Relaxed crystal structures

TaNb5C4 (C2/m), relaxed in r2SCAN+rVV10:
{"group": "C2/m", "cell": {"a": 13.671, "b": 3.122, "c": 6.256, "beta": 103.8}, "sites": [["Ta", "2a", 0, 0, 0], ["Nb", "2c", 0, 0, 0.5], ["Nb", "4i", 0.3331, 0, 0.672], ["Nb", "4i", 0.3338, 0, 0.1556], ["C", "4i", 0.1662, 0, 0.0858], ["C", "4i", 0.4969, 0, 0.7483]]}

Nb2Cr2C3 (C2/m), relaxed in r2SCAN+rVV10:
{"group": "C2/m", "cell": {"a": 10.34, "b": 3.079, "c": 5.117, "beta": 108.33}, "sites": [["Nb", "4i", 0.3873, 0, 0.1578], ["Cr", "4i", 0.154, 0, 0.3407], ["C", "2a", 0, 0, 0], ["C", "4i", 0.2458, 0, 0.7435]]}

Nb2Cr2C3 (R-3m), relaxed in r2SCAN+rVV10:
{"group": "R-3m", "cell": {"a": 3.076, "c": 28.64}, "sites": [["Nb", "6c", 0, 0, 0.2867], ["Cr", "6c", 0, 0, 0.1265], ["C", "3a", 0, 0, 0], ["C", "6c", 0, 0, 0.4282]]}

Nb2Cr2C3 (R-3m), no spin, relaxed in r2SCAN+rVV10:
{"group": "R-3m", "cell": {"a": 3.03, "c": 28.282}, "sites": [["Nb", "6c", 0, 0, 0.2851], ["Cr", "6c", 0, 0, 0.128], ["C", "3a", 0, 0, 0], ["C", "6c", 0, 0, 0.4303]]}

NbPdGe (Pnma), relaxed in r2SCAN+rVV10:
{"group": "Pnma", "cell": {"a": 6.525, "b": 3.805, "c": 7.595}, "sites": [["Nb", "4c", 0.029, 0.25, 0.1617], ["Pd", "4c", 0.1483, 0.25, 0.5615], ["Ge", "4c", 0.2672, 0.25, 0.8671]]}

Nb2PtAl3 (P63/mmc), relaxed in r2SCAN+rVV10:
{"group": "P6_3/mmc", "cell": {"a": 5.189, "c": 7.975}, "sites": [["Nb", "4f", "1/3", "2/3", 0.0726], ["Pt", "2a", 0, 0, 0], ["Al", "6h", 0.8291, 0.6582, 0.25]]}

ZrNbB2 (Amm2), relaxed in r2SCAN+rVV10:
{"group": "Amm2", "cell": {"a": 3.182, "b": 3.407, "c": 9.142}, "sites": [["Zr", "2a", 0, 0, 0], ["Nb", "2b", 0.5, 0, 0.2872], ["B", "2a", 0, 0, 0.7069], ["B", "2b", 0.5, 0, 0.6005]]}
